Relaxed point defects in Cd2SnGeN4 (I-4)

Each is one defect in a periodic cell, named by the atoms that it adds and removes. Nearby atoms may have rearranged, and its site needn't be the most stable one. Unless it was free, the lattice is the bulk crystal's, which may come from another functional.

One Cd vacancy (Cd31Ge16N64Sn16, charge -2), relaxed in r2SCAN:
127
Lattice="0 -9.993 -9.1622 -9.993 0 -9.1622 9.993 0 -9.1622" pbc="T T T"
Cd -0.01 -9.936 -27.386
N -1.397 -9.049 -24.101
Sn -0.007 -9.953 -22.974
N 0.995 -8.662 -21.709
N -3.995 -8.636 -21.717
N -0.994 -6.323 -21.709
Cd -2.483 -9.982 -20.671
Cd -7.504 -9.977 -20.563
Cd 2.485 -9.984 -20.648
Cd 7.503 -9.979 -20.592
Ge -4.998 -7.497 -20.612
Ge 0.001 -7.492 -20.639
N -6.167 -8.46 -19.516
N -1.164 -8.488 -19.546
N 3.819 -8.495 -19.548
N -3.82 -6.492 -19.547
N 1.165 -6.498 -19.545
N -1.174 -3.501 -19.545
Cd -5.011 -9.988 -18.338
Cd 0.001 -9.991 -18.342
Cd 5 -9.982 -18.335
Sn -7.534 -7.501 -18.251
Sn -2.497 -7.496 -18.333
Sn 2.497 -7.491 -18.332
Sn 7.534 -7.489 -18.253
Cd 0 -4.996 -18.34
Sn -2.497 -2.507 -18.326
N -8.436 -8.896 -17.13
N 6.485 -8.851 -17.107
N -3.493 -8.826 -17.115
N 1.498 -8.824 -17.116
N -1.497 -6.165 -17.115
N 3.494 -6.161 -17.114
N -6.486 -6.137 -17.106
N -3.49 -3.848 -17.124
N 1.498 -3.839 -17.117
N -1.524 -1.187 -17.103
Ge -2.494 -9.988 -16.032
Ge 2.496 -9.99 -16.031
Cd -5.005 -7.49 -16.039
Cd 0.001 -7.494 -16.037
Cd 5.004 -7.5 -16.039
Ge -7.478 -4.973 -16.006
Ge -2.495 -5 -16.031
Ge 2.495 -4.998 -16.032
Cd 0.004 -2.49 -16.035
Cd 4.996 -2.497 -16.016
Ge -2.517 -0.021 -16.004
N -6.306 -9.016 -14.964
N -1.327 -8.99 -14.951
N 1.328 -5.997 -14.951
N 6.305 -5.974 -14.964
N -6.278 -3.959 -14.957
N -1.33 -4 -14.951
N -3.715 -1.036 -14.956
N 1.353 -1.01 -14.959
N 3.658 -8.993 -14.95
N -3.658 -5.997 -14.95
N -8.595 -5.938 -14.939
N 3.65 -4.002 -14.942
Cd -7.553 -7.503 -13.848
Cd 7.553 -7.484 -13.845
Sn -4.988 -9.991 -13.739
Sn 0.003 -9.992 -13.734
Cd -2.497 -7.494 -13.73
Cd 2.498 -7.495 -13.731
Sn -4.99 -4.994 -13.733
Sn -0.002 -4.998 -13.733
Sn 4.988 -4.998 -13.739
Cd -7.499 -2.511 -13.731
Cd -2.493 -2.485 -13.731
Cd 2.488 -2.495 -13.738
Sn -5.003 -0.001 -13.731
N -5.999 -6.351 -12.557
N -3.995 -8.665 -12.523
N 0.995 -8.657 -12.522
N -0.993 -6.334 -12.521
N 3.994 -6.323 -12.522
N -9.027 -3.665 -12.549
N -3.984 -3.672 -12.51
N 0.999 -3.671 -12.519
N 5.99 -3.662 -12.532
N -6.008 -1.325 -12.51
N -0.967 -1.329 -12.549
N 4.004 -1.334 -12.532
Ge -4.996 -7.49 -11.453
Cd -7.51 -5.005 -11.51
Cd 7.508 -5.004 -11.485
Ge 4.997 -2.498 -11.451
Ge 0.001 -7.496 -11.424
Cd -2.487 -5.014 -11.402
Cd 2.489 -5.01 -11.429
Ge -9.991 -2.499 -11.45
Ge -4.995 -2.498 -11.449
Ge -0.005 -2.496 -11.45
N -1.172 -8.492 -10.359
N -3.825 -6.53 -10.357
N 1.173 -6.5 -10.359
N -6.171 -3.511 -10.392
N 3.83 -3.492 -10.376
N -3.821 -1.485 -10.391
N 1.173 -1.494 -10.384
N 6.164 -1.504 -10.374
N -1.144 -3.501 -10.349
N -8.85 -1.495 -10.349
Cd -4.981 -5.002 -9.178
Cd 4.993 -5.006 -9.172
Sn -7.495 -2.503 -9.171
Sn -2.499 -2.492 -9.17
Sn 2.497 -2.488 -9.167
Cd 0.01 -5.055 -9.065
N -1.559 -6.093 -7.971
N -1.498 -1.154 -7.956
N 3.49 -1.148 -7.963
N -3.533 -3.781 -7.947
N 1.522 -3.808 -7.943
N -6.461 -1.214 -7.947
Ge -2.52 -4.98 -6.896
Cd -0.005 -2.506 -6.875
Cd 4.997 -2.497 -6.897
Ge -7.475 -0.017 -6.895
N -1.354 -3.986 -5.799
N -3.649 -0.992 -5.782
N 1.33 -0.997 -5.791
Sn 0.007 -5.033 -4.651
Cd -2.488 -2.501 -4.578
N -1.001 -1.324 -3.359
